Relaxed structures: amorphous Co58Ta17W14Zr11

A learned potential made each cell by melting and quenching, and DFT then relaxed it at 0 K.

A cell of the glass, with its volume free (Co57Ta17W14Zr11), relaxed in r2SCAN:
99
Lattice="11.1433 0 0 0 11.1433 0 0 0 11.1433" pbc="T T T"
Ta 1.286 1.471 0.017
Co 9.971 5.031 0.195
W 6.662 8.293 0.212
Ta 9.706 2.427 0.542
Co 3.896 1.594 0.589
Co 10.757 7.569 0.585
Zr 5.075 3.835 0.922
Co 6.928 1.871 0.997
Co 9.68 0.126 1.098
Ta 0.505 9.888 1.053
W 0.818 3.923 1.438
W 4.469 7.121 1.368
Co 2.979 9.043 1.354
W 7.494 10.568 1.597
Co 8.098 3.823 1.716
Co 2.911 5.182 1.738
Co 8.696 8.284 1.807
Zr 6.992 5.965 2.03
Ta 1.563 7.204 2.1
Co 2.807 2.746 2.169
Co 9.565 6.006 2.209
Co 5.262 9.606 2.217
Ta 3.136 0.051 2.356
Co 5.649 0.961 2.695
Co 10.223 3.564 2.901
Zr 0.553 1.308 3.103
Co 10.638 7.926 3.129
Ta 8.401 1.661 3.228
Co 1.144 9.821 3.381
Co 6.411 3.182 3.571
Co 3.271 8.789 3.642
Ta 9.687 10.086 3.569
Ta 4.374 4.646 3.743
Co 8.528 4.546 4.012
Zr 5.594 7.843 3.978
Co 7.156 10.33 3.974
Co 1.728 3.782 4.108
Co 2.942 6.518 4.068
W 3.673 1.934 4.337
Zr 11.107 5.745 4.351
Ta 8.46 7.399 4.403
Co 4.713 10.636 4.424
Co 10.419 2.543 4.937
Co 6.63 5.303 4.891
Co 1.263 8.135 4.935
W 6.395 1.199 5.306
Co 9.097 0.587 5.36
W 2.553 10.544 5.499
Co 10.262 8.46 5.709
Co 0.125 10.764 5.661
Co 1.469 1.791 5.864
Co 5.369 3.436 5.939
Co 3.648 8.157 5.913
Co 4.499 5.757 5.975
Co 8.134 9.506 6.038
Ta 8.217 3.111 6.121
Co 2.968 3.845 6.241
Co 8.762 5.717 6.226
Co 2.126 6.097 6.202
Co 6.494 7.262 6.301
Zr 5.737 9.727 6.64
W 3.928 1.403 6.827
Zr 0.16 4.028 6.793
Co 10.836 6.616 6.897
Co 10.386 1.43 7.19
Co 7.866 0.617 7.335
W 6.636 5.039 7.424
Ta 1.475 8.361 7.436
W 9.931 10.048 7.676
Co 6.466 2.41 7.973
Ta 1.3 0.302 8.065
Ta 4.422 7.029 8.108
Co 1.968 2.777 8.288
W 3.516 9.954 8.325
Zr 7.965 7.417 8.364
Co 9.3 4.983 8.474
Co 5.661 0.188 8.555
Ta 4.425 4.005 8.6
W 2.043 5.443 8.616
Co 9.139 2.585 8.672
Co 7.667 9.874 8.759
Co 5.647 8.786 9.204
W 3.637 1.404 9.375
Ta 10.869 6.749 9.389
Co 0.401 9.438 9.509
Co 10.406 0.691 9.745
W 0.091 3.64 9.697
Ta 7.808 0.852 9.981
Co 5.757 2.178 10.15
Zr 7.515 4.242 10.155
Co 5.859 6.287 10.15
Zr 2.471 7.997 10.304
Ta 9.242 9.308 10.52
Co 3.694 5.724 10.562
Co 2.483 10.613 10.63
Co 2.605 3.644 10.727
Co 8.532 6.781 10.878
Co 1.267 5.686 11.025
Zr 5.067 10.601 11.039

A cell of the glass, with its volume free (Co59Ta17W14Zr11), relaxed in r2SCAN:
101
Lattice="11.1974 0 0 0 11.1974 0 0 0 11.1974" pbc="T T T"
Ta 7.656 0.082 0.104
Co 9.704 6.732 0.108
Co 10.8 1.477 0.41
Co 3.449 0.988 0.516
Zr 1.102 10.417 0.454
Co 1.696 2.498 0.752
Co 3.873 3.595 0.824
Ta 8.78 2.691 1.056
Ta 5.802 2.084 1.183
Ta 7.301 7.02 1.196
Ta 4.051 7.965 1.295
Co 9.712 10.878 1.505
Co 7.072 4.391 1.568
Co 5.012 5.713 1.556
W 5.287 10.582 1.736
Ta 10.017 8.407 1.893
Co 0.152 6.248 1.973
Co 7.575 9.389 1.955
Co 0.053 3.444 2.136
Zr 2.372 5.098 2.186
Co 2.968 10.341 2.197
Co 0.894 0.9 2.413
Co 7.55 0.58 2.596
W 3.302 2.007 2.731
Zr 9.339 5.202 2.882
Co 5.032 3.768 3.009
Ta 1.767 8.263 3.009
Co 5.784 8.013 3.101
W 9.831 1.483 3.26
Co 0.07 10.062 3.441
W 7.455 2.912 3.557
W 6.428 5.598 3.648
Co 5.474 1.316 3.755
Co 8.928 10.174 3.819
Co 3.955 6.474 3.882
Co 6.469 10.145 4.012
Co 10.877 7.503 4.142
Co 0.458 5.228 4.162
Ta 8.086 7.76 4.218
Ta 1.127 2.694 4.284
Ta 2.269 11.124 4.329
W 3.458 4.155 4.755
W 7.897 0.764 5.222
Zr 4.217 8.809 5.183
Co 10.74 0.393 5.335
Co 7.921 5.222 5.535
Ta 1.98 6.777 5.493
Co 1.288 9.199 5.524
Co 3.466 1.819 5.575
Zr 9.659 3.253 5.609
Co 6.031 6.923 5.59
W 10.017 9.09 5.779
W 5.281 0.18 5.891
Zr 5.999 3.209 5.94
Co 1.309 4.358 6.199
Ta 10.295 6.184 6.321
Co 3.962 5.731 6.538
W 7.042 9.394 6.483
Co 1.015 1.888 6.644
Co 8.051 7.097 7.037
Ta 2.528 11.028 7.108
Co 8.938 10.742 7.212
Co 2.922 8.275 7.377
Co 6.414 5.436 7.479
Co 0.08 10.69 7.503
Co 9.952 1.622 7.568
Ta 3.109 3.23 7.643
Co 4.65 1.378 7.858
W 0.528 8.258 7.853
Ta 5.432 7.529 8.009
Co 11.044 3.858 8.057
Zr 7.238 1.177 8.151
Ta 8.468 4.312 8.321
Co 9.324 8.628 8.289
W 4.906 10.092 8.277
Co 5.849 3.46 8.402
Zr 1.721 5.789 8.407
Co 4.292 5.284 8.854
Co 10.2 6.341 8.988
Co 7.33 9.846 8.992
Zr 0.959 1.674 9.314
Co 1.835 9.76 9.257
Co 3.18 0.494 9.437
W 7.764 7.017 9.525
Co 3.442 7.909 9.64
Ta 9.878 10.951 9.608
Co 9.45 2.373 9.754
Co 4.436 2.582 9.993
Co 2.38 3.83 10.08
Co 5.481 0.414 10.231
Co 10.757 8.654 10.21
Co 7.114 2.563 10.307
Co 5.428 6.958 10.549
W 6.015 4.71 10.584
Zr 11.063 4.385 10.832
Co 8.474 4.832 10.762
Co 3.399 5.757 10.91
Co 8.587 8.916 10.921
Co 6.111 9.143 10.891
Co 3.726 9.891 10.873
Zr 1.341 7.302 11.167

A cell of the glass, with its volume free (Co57Ta17W14Zr11), relaxed in r2SCAN:
99
Lattice="11.1479 0 0 0 11.1479 0 0 0 11.1479" pbc="T T T"
Co 6.479 1.969 0.014
Co 9.097 1.205 0.066
Co 9.967 4.829 0.087
Co 2.648 3.36 0.296
Zr 8.321 9.948 0.401
Zr 0.52 10.88 0.573
Co 5.059 6.484 0.882
Co 6.762 8.052 1.039
W 5.088 9.864 0.989
Ta 7.707 5.639 1.054
W 3.843 1.283 1.207
W 2.983 7.977 1.152
Ta 4.98 3.864 1.294
Co 2.639 5.55 1.363
Zr 0.15 6.736 1.395
Co 8.153 3.225 1.555
Co 0.652 4.096 1.679
Co 10.261 2.211 1.837
Co 1.506 1.795 1.897
Ta 6.908 1.154 2.292
Co 8.969 7.707 2.345
Co 9.12 0.029 2.441
Co 0.35 9.123 2.5
Co 4.77 8.353 2.749
W 2.717 3.618 3.043
Co 6.567 6.629 3.047
Ta 9.683 4.676 3.051
Co 0.212 0.396 3.202
Ta 7.145 9.214 3.189
Zr 2.725 10.464 3.177
Co 4.675 2.119 3.316
Ta 4.19 5.996 3.332
Co 2.093 7.614 3.337
Co 5.237 10.811 3.292
W 6.687 4.076 3.375
Co 1.146 5.384 3.906
Co 0.41 2.933 3.958
Co 10.704 7.058 4.119
Ta 9.179 1.891 4.199
Ta 9.791 9.519 4.203
Co 7.746 11.053 4.604
Co 2.425 1.791 4.748
Co 6.597 1.947 4.827
Ta 8.265 6.83 4.781
Ta 4.579 3.641 5.345
Zr 4.89 8.719 5.296
Co 0.47 0.52 5.378
W 4.568 0.688 5.393
Co 10.25 4.564 5.438
Co 5.767 5.837 5.416
Zr 1.26 8.71 5.506
W 7.722 4.071 5.633
W 2.931 6.125 5.658
Co 7.69 9.055 6.021
Co 2.502 10.851 6.133
W 1.648 3.848 6.157
Co 10.437 2.43 6.332
Co 0.287 6.308 6.399
Co 8.163 1.648 6.569
Co 9.886 8.027 6.551
Co 6.492 11.049 6.555
Zr 9.677 10.81 6.828
Co 3.33 2.107 7.123
Co 7.232 6.981 7.145
Co 5.846 2.308 7.196
Co 9.194 5.827 7.185
Co 3.17 8.604 7.296
Co 3.896 4.398 7.579
W 4.736 6.767 7.566
Co 8.549 3.542 7.778
Co 6.015 8.997 7.772
Zr 1.047 1.351 7.957
W 6.359 4.68 8.047
W 1.996 6.293 8.132
Zr 4.115 10.939 8.207
Ta 10.876 4.21 8.273
Zr 1.046 9.324 8.623
Co 9.749 1.733 8.684
Ta 8.707 8.667 8.695
Zr 7.295 0.586 8.898
Co 2.181 3.549 8.97
Co 8.378 5.626 9.334
W 10.707 6.703 9.338
Ta 4.616 2.716 9.54
Co 10.022 10.801 9.516
W 3.954 8.371 9.657
Ta 6.444 7.056 9.824
Co 6.257 9.518 9.992
Co 2.526 1.271 10.138
Ta 3.728 5.548 10.126
Ta 8.36 3.296 10.159
Co 5.047 0.378 10.45
Co 1.681 7.599 10.422
Co 6.214 4.578 10.467
Co 1.152 5.105 10.508
Ta 0.255 2.628 10.699
Co 10.663 8.802 10.735
Co 2.878 10.169 10.912
Co 8.956 7.295 10.968

A cell of the glass, with its volume free (Co59Ta17W14Zr11), relaxed in r2SCAN:
101
Lattice="11.1876 0 0 0 11.1876 0 0 0 11.1876" pbc="T T T"
Co 3.408 3.921 0.115
Co 3.388 10.603 0.13
Co 5.707 4.776 0.198
Co 10.707 8.198 0.236
Co 10.625 5.6 0.315
Co 5.853 7.19 0.408
Co 3.286 8.274 0.703
Co 7.334 3.172 1.019
Zr 8.279 7.834 0.974
Co 9.448 10.473 1.075
Ta 0.774 10.218 1.304
Ta 2.548 1.592 1.441
Co 11.126 1.555 1.495
Co 5.319 9.451 1.464
Zr 1.207 4.338 1.674
W 6.164 0.758 1.836
Zr 3.885 5.979 1.841
W 1.193 7.447 1.759
Co 8.639 1.315 1.955
Ta 4.921 3.188 2.163
Ta 9.429 3.675 2.27
W 6.945 5.377 2.259
Co 3.146 10.251 2.36
W 10.034 6.225 2.641
Co 10.165 8.737 2.716
W 7.747 9.919 2.796
W 5.926 7.66 3.295
Co 7.23 2.848 3.423
Co 3.355 8.192 3.366
Co 1.554 0.383 3.549
Co 3.842 1.172 3.484
Co 0.614 2.469 3.458
Ta 10.273 0.069 3.571
Co 1.085 9.136 3.722
Co 1.604 6.279 3.797
Co 8.242 7.525 3.895
Ta 5.252 10.385 3.956
Co 5.495 4.69 4.123
Co 7.687 0.645 4.241
Ta 2.732 3.632 4.258
Co 9.435 2.325 4.371
W 11.133 4.547 4.437
Zr 8.213 4.929 4.887
W 3.845 6.172 4.862
Co 9.376 9.506 4.911
Co 3.014 10.192 4.879
Ta 5.398 2.258 5.046
Ta 10.705 7.434 5.087
Co 2.631 1.332 5.527
W 7.054 9.236 5.523
Co 0.264 1.422 5.57
Co 6.25 6.705 5.629
Co 2.162 7.936 5.581
Co 4.56 8.432 5.578
Co 7.743 2.545 6.081
Co 6.548 0.39 6.267
Zr 0.873 10.239 6.277
Ta 9.216 0.401 6.463
Co 3.885 3.937 6.469
Ta 1.469 5.577 6.491
W 10.189 3.198 6.616
Co 1.526 3.189 6.656
Co 6.082 4.593 6.738
Co 10.133 5.724 6.79
W 4.421 10.701 6.852
Ta 8.178 7.294 6.996
Co 9.629 9.172 7.344
Co 0.411 7.954 7.432
W 4.139 6.364 7.518
Co 3.45 1.86 7.598
Co 5.79 8.235 7.634
Co 3.121 8.666 7.584
Ta 8.301 4.435 8.004
Zr 6.034 2.026 8.191
Zr 0.631 1.454 8.43
Zr 7.109 10.292 8.408
Co 8.891 1.866 8.581
Co 1.992 6.61 8.618
Co 11.147 4.276 8.684
Ta 2.431 4.168 8.91
Co 3.16 10.777 8.872
Co 4.845 4.104 9.112
Ta 6.39 6.114 9.251
Zr 10.19 6.756 9.258
Co 7.857 8.111 9.49
Zr 9.852 10.051 9.742
Ta 4.812 8.807 9.838
Co 7.177 3.539 9.929
Zr 1.604 8.845 9.874
W 3.348 1.737 9.976
Co 3.955 6.25 10.213
Co 5.387 0.092 10.453
Co 1.319 0.378 10.581
Ta 9.657 3.426 10.559
W 7.752 1.097 10.738
Co 10.257 1.098 10.672
Co 1.026 2.887 10.657
Co 1.667 6.104 10.88
Co 5.397 2.411 10.96
Co 7.152 9.899 11.135
Co 8.139 5.437 11.183
